Relaxed surfaces of Gd2MoO6 (C2/c)

Miller indices refer to the conventional cell with roughly a = 16.5 Å, b = 11.2 Å, c = 5.4 Å, beta = 108.3°. A slab's termination, or an adsorbate's site, needn't be the most stable one. Unless it was free, the lattice is the bulk crystal's, which may come from another functional.

A (42-1) slab with H added as an adsorbate (24 Gd, 1 H, 12 Mo and 72 O atoms, net moment 1 μB), relaxed in r2SCAN+U with the first 34 atoms held:
109
Lattice="10.0472 0 0 -3.157 15.2497 0 0 0 25.2872" pbc="T T F"
O 6.857 1.989 6.485
O 2.233 6.943 6.834
O 4.796 5.033 7.255
O -1.393 14.016 7.345
O 7.602 4.785 7.475
O 0.03 10.126 7.528
O 5.621 11.563 7.533
O 6.622 7.433 7.72
O 8.39 0.052 7.763
O 1.089 2.587 7.775
O 2.808 9.775 7.866
O 2.21 12.368 7.861
Mo 6.981 1.436 8.074
Mo 6.198 5.671 8.055
Gd -2.203 12.115 8.168
Gd 0.651 14.212 8.237
Gd 0.511 0.409 8.331
Gd 3.253 2.938 8.335
O 2.793 15.123 8.25
Gd -0.361 4.031 8.425
Gd -1.246 8.293 8.38
Gd 5.21 9.614 8.385
Mo 1.471 10.79 8.381
Gd 4.498 13.304 8.447
Mo 2.394 6.827 8.519
O 2.052 5.057 8.785
O 7.475 9.89 8.826
O 5.63 2.472 8.902
O 4.059 7.472 8.891
O 2.843 0.799 8.977
O 8.402 2.333 9.004
O 0.925 7.774 9.056
O -0.07 12.333 9.156
O 6.609 13.45 9.317
O 8.611 6.181 9.52
O 5.864 5.39 9.806
O 4.208 11.174 9.88
O 1.388 10.409 10.151
O 3.295 3.086 10.443
O 0.319 0.597 10.571
O -0.08 4.165 10.599
O -1.156 8.695 10.668
O 5.853 9.13 10.667
O 1.446 14.369 10.673
O 4.168 13.976 10.784
O 2.539 6.718 10.94
O -2.067 11.461 10.963
Mo 7.508 9.758 11.114
Gd 2.593 0.885 11.249
O 6.954 1.309 11.166
Gd 5.475 3.26 11.199
Mo 8.567 5.697 11.251
Gd 4.711 6.969 11.313
Gd 1.205 8.431 11.398
Gd 0.296 12.288 11.36
Gd 2.01 4.568 11.538
Gd 6.76 13.779 11.475
Mo 2.922 15.012 11.522
Gd 9.162 2.206 11.568
O 7.683 4.17 11.645
Mo 4.036 10.901 11.676
O 3.428 9.183 11.923
O -1.092 13.975 11.875
O 7.3 6.757 11.975
O -0.028 6.34 12.122
O 4.665 1.318 12.2
O 4.287 4.905 12.233
O 5.599 11.79 12.201
O 2.564 11.932 12.198
O 1.303 2.378 12.355
O -0.022 10.293 12.65
O 7.269 9.541 12.88
O 8.788 0.115 12.977
O 2.886 14.532 13.258
O 4.919 7.325 13.507
O 1.415 8.331 13.618
O 6.235 3.113 13.79
O 1.741 4.651 13.824
O 0.522 12.933 13.767
O 9.01 2.982 13.905
O -2.611 13.254 13.9
O 2.583 0.421 14.008
O 4.129 10.782 14.107
Gd 7.043 7.312 14.262
Gd 6.313 11.254 14.302
Mo -0.932 13.9 14.261
Gd 4.934 1.413 14.366
Mo -0.066 9.902 14.408
Gd 2.731 12.396 14.35
Gd 1.348 2.508 14.457
Gd 4.064 5.064 14.471
O 8.659 5.572 14.506
Gd 3.484 8.617 14.471
Gd 0.742 6.46 14.552
Mo 7.642 3.983 14.711
Mo 5.302 15.078 14.722
O -0.82 8.325 14.944
O 3.509 2.886 15.027
O 6.244 5.397 15.029
O -1.377 10.93 14.97
O 4.915 13.309 15.048
O 1.419 10.519 15.213
O 7.047 0.691 15.312
O 2.794 6.718 15.416
O 9.863 0.474 15.519
O 5.991 9.133 15.477
O -0.802 13.799 15.95
O 7.761 3.452 16.31
H 6.259 9.151 16.401

A (42-1) slab with H added as an adsorbate (24 Gd, 1 H, 12 Mo and 72 O atoms, net moment 1 μB), relaxed in r2SCAN+U with the first 34 atoms held:
109
Lattice="10.0472 0 0 -3.157 15.2497 0 0 0 25.2872" pbc="T T F"
O 6.857 1.989 6.485
O 2.233 6.943 6.834
O 4.796 5.033 7.255
O -1.393 14.016 7.345
O 7.602 4.785 7.475
O 0.03 10.126 7.528
O 5.621 11.563 7.533
O 6.622 7.433 7.72
O 8.39 0.052 7.763
O 1.089 2.587 7.775
O 2.808 9.775 7.866
O 2.21 12.368 7.861
Mo 6.981 1.436 8.074
Mo 6.198 5.671 8.055
Gd -2.203 12.115 8.168
Gd 0.651 14.212 8.237
Gd 0.511 0.409 8.331
Gd 3.253 2.938 8.335
O 2.793 15.123 8.25
Gd -0.361 4.031 8.425
Gd -1.246 8.293 8.38
Gd 5.21 9.614 8.385
Mo 1.471 10.79 8.381
Gd 4.498 13.304 8.447
Mo 2.394 6.827 8.519
O 2.052 5.057 8.785
O 7.475 9.89 8.826
O 5.63 2.472 8.902
O 4.059 7.472 8.891
O 2.843 0.799 8.977
O 8.402 2.333 9.004
O 0.925 7.774 9.056
O -0.07 12.333 9.156
O 6.609 13.45 9.317
O 8.602 6.172 9.546
O 5.863 5.382 9.809
O 4.205 11.173 9.897
O 1.394 10.412 10.15
O 3.285 3.089 10.434
O 0.335 0.586 10.563
O -0.076 4.139 10.59
O 5.879 9.066 10.638
O -1.134 8.703 10.652
O 1.437 14.43 10.694
O 4.164 13.989 10.798
O 2.532 6.718 10.946
O -2.059 11.473 10.947
Mo 7.509 9.76 11.085
O 6.951 1.333 11.184
Gd 5.466 3.289 11.155
Gd 2.608 0.886 11.255
Mo 8.54 5.713 11.287
Gd 4.703 6.963 11.301
Gd 1.207 8.444 11.413
Gd 0.276 12.282 11.366
Gd 9.185 2.181 11.508
Gd 1.994 4.568 11.543
Gd 6.775 13.743 11.484
Mo 2.928 15.028 11.535
O 7.695 4.162 11.708
Mo 4.006 10.935 11.7
O 3.46 9.195 11.916
O -1.094 13.989 11.877
O 7.288 6.775 11.982
O -0.034 6.33 12.144
O 4.673 1.404 12.236
O 4.262 4.877 12.228
O 5.603 11.747 12.183
O 2.546 12.004 12.158
O 1.299 2.371 12.368
O 0.004 10.299 12.643
O 7.301 9.531 12.865
O 8.79 0.099 12.952
O 2.849 14.579 13.28
O 4.892 7.2 13.505
O 1.433 8.357 13.63
O 0.488 12.918 13.758
O 1.726 4.652 13.851
O -2.615 13.268 13.924
O 2.622 0.425 14.031
O 9.033 2.888 13.964
O 6.17 3.373 13.964
O 4.035 10.846 14.019
Gd 6.947 7.549 14.337
Mo -0.945 13.9 14.282
Gd 4.932 1.454 14.374
O 8.503 5.579 14.438
Mo -0.054 9.908 14.406
Gd 6.272 11.14 14.356
Gd 2.682 12.435 14.357
Gd 1.395 2.47 14.475
Gd 4.019 5.085 14.47
Gd 3.599 8.637 14.519
Gd 0.743 6.513 14.551
Mo 7.763 3.937 14.704
Mo 5.306 15.119 14.705
O -0.814 8.321 14.948
O -1.38 10.924 14.943
O 3.51 2.899 15.068
O 4.848 13.393 15.072
O 7.089 0.843 15.241
O 5.833 9.178 15.243
O 1.4 10.558 15.236
O 2.765 6.731 15.411
O 9.894 0.485 15.49
O 6.081 5.657 15.541
O -0.792 13.792 15.969
O 7.849 3.606 16.365
H 6.254 5.518 16.477

A (42-1) slab with H added as an adsorbate (24 Gd, 1 H, 12 Mo and 72 O atoms, net moment 1 μB), relaxed in r2SCAN+U with the first 34 atoms held:
109
Lattice="10.0472 0 0 -3.157 15.2497 0 0 0 25.2872" pbc="T T F"
O 6.857 1.989 6.485
O 2.233 6.943 6.834
O 4.796 5.033 7.255
O -1.393 14.016 7.345
O 7.602 4.785 7.475
O 0.03 10.126 7.528
O 5.621 11.563 7.533
O 6.622 7.433 7.72
O 8.39 0.052 7.763
O 1.089 2.587 7.775
O 2.808 9.775 7.866
O 2.21 12.368 7.861
Mo 6.981 1.436 8.074
Mo 6.198 5.671 8.055
Gd -2.203 12.115 8.168
Gd 0.651 14.212 8.237
Gd 0.511 0.409 8.331
Gd 3.253 2.938 8.335
O 2.793 15.123 8.25
Gd -0.361 4.031 8.425
Gd -1.246 8.293 8.38
Gd 5.21 9.614 8.385
Mo 1.471 10.79 8.381
Gd 4.498 13.304 8.447
Mo 2.394 6.827 8.519
O 2.052 5.057 8.785
O 7.475 9.89 8.826
O 5.63 2.472 8.902
O 4.059 7.472 8.891
O 2.843 0.799 8.977
O 8.402 2.333 9.004
O 0.925 7.774 9.056
O -0.07 12.333 9.156
O 6.609 13.45 9.317
O 8.603 6.147 9.537
O 5.858 5.374 9.807
O 4.134 11.19 9.928
O 1.414 10.421 10.154
O 3.285 3.09 10.435
O 0.339 0.574 10.565
O -0.068 4.13 10.589
O -1.126 8.699 10.608
O 5.831 9.019 10.608
O 1.44 14.421 10.692
O 4.159 13.968 10.8
O 2.526 6.742 10.951
Mo 7.458 9.792 11.045
O -2.019 11.52 11.002
O 6.951 1.318 11.176
Gd 5.468 3.292 11.158
Gd 2.61 0.898 11.252
Mo 8.534 5.707 11.277
Gd 4.712 6.967 11.288
Gd 1.115 8.427 11.396
Gd 0.208 12.27 11.364
Gd 9.188 2.181 11.509
Gd 1.995 4.582 11.537
Gd 6.798 13.735 11.485
Mo 2.926 15.021 11.535
O 7.696 4.146 11.689
Mo 3.959 10.964 11.682
O 3.483 9.257 11.899
O -1.086 14.014 11.896
O 7.267 6.745 11.969
O -0.039 6.324 12.139
O 5.585 11.658 12.127
O 2.568 12.022 12.129
O 4.679 1.389 12.232
O 4.263 4.875 12.225
O 1.3 2.37 12.368
O 0.043 10.301 12.663
O 8.788 0.084 12.95
O 7.256 9.507 12.916
O 2.853 14.56 13.277
O 4.86 7.226 13.499
O 1.455 8.347 13.616
O 1.726 4.654 13.845
O 0.509 12.922 13.76
O 9.026 2.892 13.95
O 6.163 3.374 13.94
O -2.605 13.239 13.919
O 4.038 10.862 13.956
O 2.615 0.421 14.053
Gd 6.946 7.58 14.288
Gd 6.335 11.051 14.323
Mo -0.941 13.889 14.286
Gd 4.923 1.46 14.373
O 8.497 5.587 14.404
Mo -0.024 9.899 14.419
Gd 2.694 12.433 14.398
Gd 1.388 2.476 14.473
Gd 4.02 5.092 14.461
Gd 0.744 6.51 14.543
Gd 3.591 8.633 14.576
Mo 7.754 3.95 14.683
Mo 5.284 15.132 14.703
O -0.785 8.32 14.964
O -1.335 10.925 14.968
O 3.504 2.905 15.063
O 4.801 13.421 15.09
O 7.075 0.876 15.226
O 1.449 10.543 15.242
O 5.802 9.166 15.283
O 2.76 6.73 15.428
O 9.875 0.485 15.491
O 6.084 5.652 15.509
O -0.79 13.773 15.972
O 7.848 3.623 16.345
H 6.251 5.539 16.449

A (42-1) slab with H added as an adsorbate (24 Gd, 1 H, 12 Mo and 72 O atoms, net moment 1 μB), relaxed in r2SCAN+U with the first 34 atoms held:
109
Lattice="10.0472 0 0 -3.157 15.2497 0 0 0 25.2872" pbc="T T F"
O 6.857 1.989 6.485
O 2.233 6.943 6.834
O 4.796 5.033 7.255
O -1.393 14.016 7.345
O 7.602 4.785 7.475
O 0.03 10.126 7.528
O 5.621 11.563 7.533
O 6.622 7.433 7.72
O 8.39 0.052 7.763
O 1.089 2.587 7.775
O 2.808 9.775 7.866
O 2.21 12.368 7.861
Mo 6.981 1.436 8.074
Mo 6.198 5.671 8.055
Gd -2.203 12.115 8.168
Gd 0.651 14.212 8.237
Gd 0.511 0.409 8.331
Gd 3.253 2.938 8.335
O 2.793 15.123 8.25
Gd -0.361 4.031 8.425
Gd -1.246 8.293 8.38
Gd 5.21 9.614 8.385
Mo 1.471 10.79 8.381
Gd 4.498 13.304 8.447
Mo 2.394 6.827 8.519
O 2.052 5.057 8.785
O 7.475 9.89 8.826
O 5.63 2.472 8.902
O 4.059 7.472 8.891
O 2.843 0.799 8.977
O 8.402 2.333 9.004
O 0.925 7.774 9.056
O -0.07 12.333 9.156
O 6.609 13.45 9.317
O 8.597 6.161 9.528
O 5.856 5.379 9.802
O 4.129 11.186 9.916
O 1.417 10.418 10.156
O 3.275 3.084 10.436
O 0.322 0.591 10.579
O -0.073 4.155 10.596
O -1.12 8.693 10.612
O 5.826 9.024 10.613
O 1.448 14.373 10.67
O 4.168 13.948 10.798
O 2.536 6.747 10.942
Mo 7.464 9.786 11.047
O -2.009 11.509 11.013
O 6.951 1.292 11.146
Gd 5.479 3.247 11.154
Gd 2.58 0.907 11.255
Mo 8.535 5.703 11.259
Gd 4.721 6.97 11.278
Gd 1.124 8.419 11.402
Gd 0.212 12.27 11.362
Gd 2.001 4.591 11.526
Gd 6.786 13.759 11.485
Mo 2.919 15.002 11.519
Gd 9.159 2.212 11.563
O 7.666 4.155 11.609
Mo 3.973 10.979 11.67
O 3.488 9.276 11.933
O -1.09 14.008 11.881
O 7.274 6.729 11.992
O -0.034 6.327 12.14
O 5.595 11.659 12.121
O 2.582 12.023 12.138
O 4.668 1.327 12.193
O 4.294 4.865 12.177
O 1.288 2.411 12.374
O 0.088 10.277 12.677
O 7.272 9.495 12.913
O 8.781 0.111 12.966
O 2.869 14.549 13.265
O 4.785 7.225 13.498
O 1.511 8.275 13.638
O 0.523 12.941 13.755
O 8.936 3.038 13.9
O 6.117 3.239 13.858
O 1.807 4.713 13.853
O -2.604 13.233 13.914
O 2.553 0.43 14.014
O 4.073 10.888 13.973
Gd 6.951 7.488 14.3
Gd 6.377 11.03 14.319
Mo -0.946 13.899 14.271
Gd 4.917 1.414 14.353
Gd 4.197 4.959 14.364
Mo 0 9.906 14.435
Gd 2.712 12.462 14.401
Gd 1.336 2.519 14.47
O 8.64 5.631 14.516
Gd 0.666 6.461 14.484
Gd 3.626 8.734 14.501
Mo 7.61 4.066 14.749
Mo 5.273 15.145 14.72
O 3.483 2.872 15.036
O -0.761 8.341 14.972
O -1.294 10.952 14.978
O 6.241 5.48 15.104
O 4.821 13.422 15.096
O 1.499 10.527 15.238
O 7.033 0.821 15.267
O 5.799 9.143 15.268
O 9.853 0.534 15.503
O 2.804 6.751 15.697
O -0.783 13.805 15.958
O 7.779 3.534 16.341
H 2.936 6.66 16.645

A (42-1) slab (24 Gd, 12 Mo and 72 O atoms), relaxed in r2SCAN+U with the first 34 atoms held:
108
Lattice="10.0472 0 0 -3.157 15.2497 0 0 0 25.2872" pbc="T T F"
O 6.857 1.989 6.485
O 2.233 6.943 6.834
O 4.796 5.033 7.255
O -1.393 14.016 7.345
O 7.602 4.785 7.475
O 0.03 10.126 7.528
O 5.621 11.563 7.533
O 6.622 7.433 7.72
O 8.39 0.052 7.763
O 1.089 2.587 7.775
O 2.808 9.775 7.866
O 2.21 12.368 7.861
Mo 6.981 1.436 8.074
Mo 6.198 5.671 8.055
Gd -2.203 12.115 8.168
Gd 0.651 14.212 8.237
Gd 0.511 0.409 8.331
Gd 3.253 2.938 8.335
O 2.793 15.123 8.25
Gd -0.361 4.031 8.425
Gd -1.246 8.293 8.38
Gd 5.21 9.614 8.385
Mo 1.471 10.79 8.381
Gd 4.498 13.304 8.447
Mo 2.394 6.827 8.519
O 2.052 5.057 8.785
O 7.475 9.89 8.826
O 5.63 2.472 8.902
O 4.059 7.472 8.891
O 2.843 0.799 8.977
O 8.402 2.333 9.004
O 0.925 7.774 9.056
O -0.07 12.333 9.156
O 6.609 13.45 9.317
O 8.601 6.199 9.53
O 5.866 5.379 9.803
O 4.163 11.193 9.935
O 1.41 10.416 10.152
O 3.288 3.08 10.44
O 0.302 0.591 10.579
O -0.081 4.171 10.595
O 5.895 9.066 10.613
O -1.128 8.714 10.658
O 1.442 14.361 10.67
O 4.162 13.95 10.795
O 2.549 6.743 10.946
O -2.09 11.462 10.944
Mo 7.512 9.745 11.099
O 6.951 1.29 11.155
Gd 5.476 3.252 11.205
Gd 2.579 0.896 11.255
Mo 8.561 5.72 11.264
Gd 4.731 6.935 11.302
Gd 1.201 8.43 11.431
Gd 0.225 12.293 11.359
Gd 2.004 4.578 11.535
Gd 6.743 13.789 11.488
Mo 2.911 15.004 11.526
Gd 9.155 2.221 11.584
O 7.679 4.185 11.635
Mo 3.961 10.978 11.69
O 3.517 9.262 11.846
O -1.122 13.98 11.843
O 7.31 6.775 11.994
O -0.017 6.364 12.119
O 2.554 12.009 12.132
O 4.664 1.304 12.196
O 4.281 4.883 12.211
O 5.578 11.658 12.178
O 1.295 2.394 12.349
O 0.015 10.307 12.639
O 7.31 9.531 12.854
O 8.764 0.096 12.988
O 2.872 14.525 13.26
O 4.864 7.274 13.473
O 1.497 8.39 13.633
O 0.5 12.948 13.735
O 6.227 3.138 13.792
O 1.739 4.675 13.812
O 9 3.002 13.887
O -2.632 13.252 13.901
O 2.531 0.418 14.002
O 3.999 10.834 13.965
Gd 6.974 7.42 14.341
Mo -0.967 13.898 14.272
Gd 4.942 1.441 14.367
Mo -0.045 9.933 14.41
Gd 6.264 11.109 14.406
Gd 2.672 12.431 14.409
Gd 1.329 2.536 14.454
Gd 4.071 5.065 14.459
O 8.679 5.602 14.534
Gd 0.775 6.511 14.553
Gd 3.629 8.61 14.623
Mo 7.65 4.038 14.716
Mo 5.275 15.054 14.736
O -0.784 8.355 14.929
O -1.381 10.949 14.926
O 3.491 2.887 15.016
O 6.242 5.422 15.026
O 4.852 13.291 15.07
O 7.027 0.69 15.315
O 5.852 9.16 15.257
O 1.397 10.596 15.262
O 2.818 6.706 15.446
O 9.834 0.442 15.537
O -0.803 13.786 15.956
O 7.78 3.488 16.306
